Relaxed structures: ZnO/Mg0.0625Cd0.0625Zn0.875O on ZnO(10−10)

Each layer is strained to the substrate's lattice, and an alloy is one quasirandom cell.

Bulk Mg0.0625Cd0.0625Zn0.875O, strained in its (10-10) plane (1 Cd, 1 Mg, 16 O and 14 Zn atoms), relaxed in r2SCAN+rVV10:
32
Lattice="10.428 0 0 0 6.456 0 0 -3.228 5.6807" pbc="T T T"
O 0.646 1.629 0.948
Zn 3.89 1.605 0.946
O 5.879 1.604 0.936
Zn 9.112 1.638 0.946
O 5.878 4.848 0.935
Zn 9.112 4.816 0.946
Zn 3.889 4.854 0.946
O 0.647 4.831 0.95
O 3.163 0.002 1.773
Mg 1.214 0.003 1.88
Zn 6.569 -0.003 1.861
O 8.543 -0.001 1.89
Zn 1.3 3.228 1.887
O 3.293 3.229 1.906
Zn 6.47 3.227 1.903
O 8.448 3.227 1.904
O 0.664 0.003 3.77
Cd 3.948 0.003 3.769
O 6.122 -0.004 3.773
Zn 9.101 -0.002 3.791
O 0.654 3.229 3.755
Zn 3.881 3.231 3.792
O 5.872 3.226 3.787
Zn 9.117 3.225 3.76
Zn 1.232 -1.616 4.749
O 8.524 -1.63 4.748
O 8.524 1.626 4.749
O 3.193 -1.718 4.812
Zn 6.555 -1.647 4.758
Zn 1.232 1.621 4.751
Zn 6.554 1.641 4.756
O 3.193 1.723 4.813

A superlattice of the two layers (2 Cd, 2 Mg, 64 O and 60 Zn atoms), relaxed in r2SCAN:
128
Lattice="10.428 0 0 0 6.456 0 0 0 22.5453" pbc="T T T"
O 0.653 1.61 0.931
O 5.878 1.61 0.902
Zn 9.112 1.61 0.928
O 0.653 4.844 0.931
O 5.877 4.844 0.902
Zn 9.112 4.845 0.928
Zn 3.894 1.589 0.97
Zn 3.894 4.868 0.969
Zn 6.501 3.227 1.849
O 3.264 0 1.932
O 8.473 -0.001 1.864
Zn 1.294 3.227 1.853
O 3.273 3.229 1.869
O 8.476 3.227 1.857
Zn 1.293 6.455 1.867
Zn 6.5 6.455 1.861
O 0.661 3.225 3.723
Zn 3.897 3.226 3.735
O 5.875 3.225 3.719
Zn 9.112 3.225 3.725
O 0.655 6.453 3.733
O 5.88 6.453 3.731
Zn 9.11 6.453 3.73
Zn 3.903 6.454 3.777
Zn 1.288 1.612 4.664
O 3.264 1.62 4.678
Zn 6.506 1.614 4.665
O 8.481 1.613 4.666
Zn 1.288 4.838 4.664
O 3.264 4.832 4.678
Zn 6.506 4.834 4.665
O 8.481 4.838 4.665
O 0.658 1.607 6.532
Zn 3.899 1.61 6.536
O 5.876 1.608 6.533
Zn 9.111 1.607 6.532
O 0.657 4.84 6.532
Zn 3.899 4.84 6.536
O 5.877 4.838 6.533
Zn 9.111 4.84 6.532
O 3.262 3.225 7.449
Zn 1.288 3.224 7.461
Zn 6.507 3.223 7.469
O 8.48 3.224 7.464
Zn 1.288 6.451 7.473
O 3.264 6.453 7.462
Zn 6.505 6.451 7.475
O 8.48 6.452 7.474
O 0.652 3.226 9.324
Zn 3.903 3.226 9.3
O 5.879 3.224 9.337
Zn 9.109 3.225 9.327
O 0.659 6.453 9.34
Zn 3.894 6.454 9.325
O 5.873 6.452 9.343
Zn 9.112 6.453 9.34
O 3.263 1.626 10.228
O 3.263 4.826 10.228
Zn 1.286 1.621 10.269
Zn 6.503 1.612 10.278
O 8.477 1.615 10.273
Zn 1.286 4.83 10.27
Zn 6.503 4.837 10.278
O 8.477 4.836 10.273
O 0.655 1.627 12.134
Zn 3.896 1.634 12.086
Zn 9.114 1.641 12.133
O 0.655 4.83 12.134
Zn 3.896 4.824 12.086
Zn 9.113 4.816 12.133
O 5.876 1.609 12.153
O 5.876 4.845 12.153
O 3.164 0.001 12.866
Mg 1.223 0.001 13.052
O 8.549 0.001 13.075
Zn 1.294 3.229 13.078
O 3.285 3.229 13.083
Zn 6.485 3.227 13.104
O 8.462 3.228 13.099
Zn 6.573 6.455 13.055
O 0.681 0.004 14.941
Cd 3.929 0.006 14.885
O 0.656 3.233 14.944
O 6.103 0.002 14.961
Zn 9.114 0.003 14.97
Zn 3.887 3.234 14.966
O 5.875 3.23 14.981
Zn 9.118 3.231 14.956
Zn 1.239 1.623 15.931
Zn 6.554 1.641 15.938
O 8.527 1.624 15.929
Zn 1.239 4.842 15.932
Zn 6.554 4.819 15.939
O 8.526 4.837 15.929
O 3.202 1.715 15.977
O 3.203 4.753 15.977
O 0.654 1.611 17.81
Zn 3.893 1.63 17.798
O 5.88 1.625 17.794
Zn 9.116 1.594 17.806
Zn 3.894 4.837 17.798
O 5.88 4.836 17.794
O 0.654 4.853 17.81
Zn 9.116 4.867 17.806
O 3.177 3.234 18.642
Zn 1.306 0.004 18.738
Mg 1.233 3.232 18.737
Zn 6.567 3.23 18.719
O 8.543 3.231 18.748
O 3.297 0.006 18.764
Zn 6.472 0.003 18.753
O 8.451 0.003 18.754
O 0.654 0.002 20.599
Zn 3.89 0.005 20.649
O 5.876 0.001 20.634
Zn 9.117 0.001 20.607
O 0.68 3.23 20.624
O 6.105 3.229 20.623
Zn 9.113 3.229 20.644
Cd 3.93 3.232 20.659
Zn 1.238 1.6 21.596
Zn 6.558 1.586 21.598
O 8.53 1.602 21.591
Zn 1.238 4.86 21.597
Zn 6.557 4.872 21.598
O 8.529 4.857 21.591
O 3.196 1.493 21.7
O 3.196 4.971 21.699
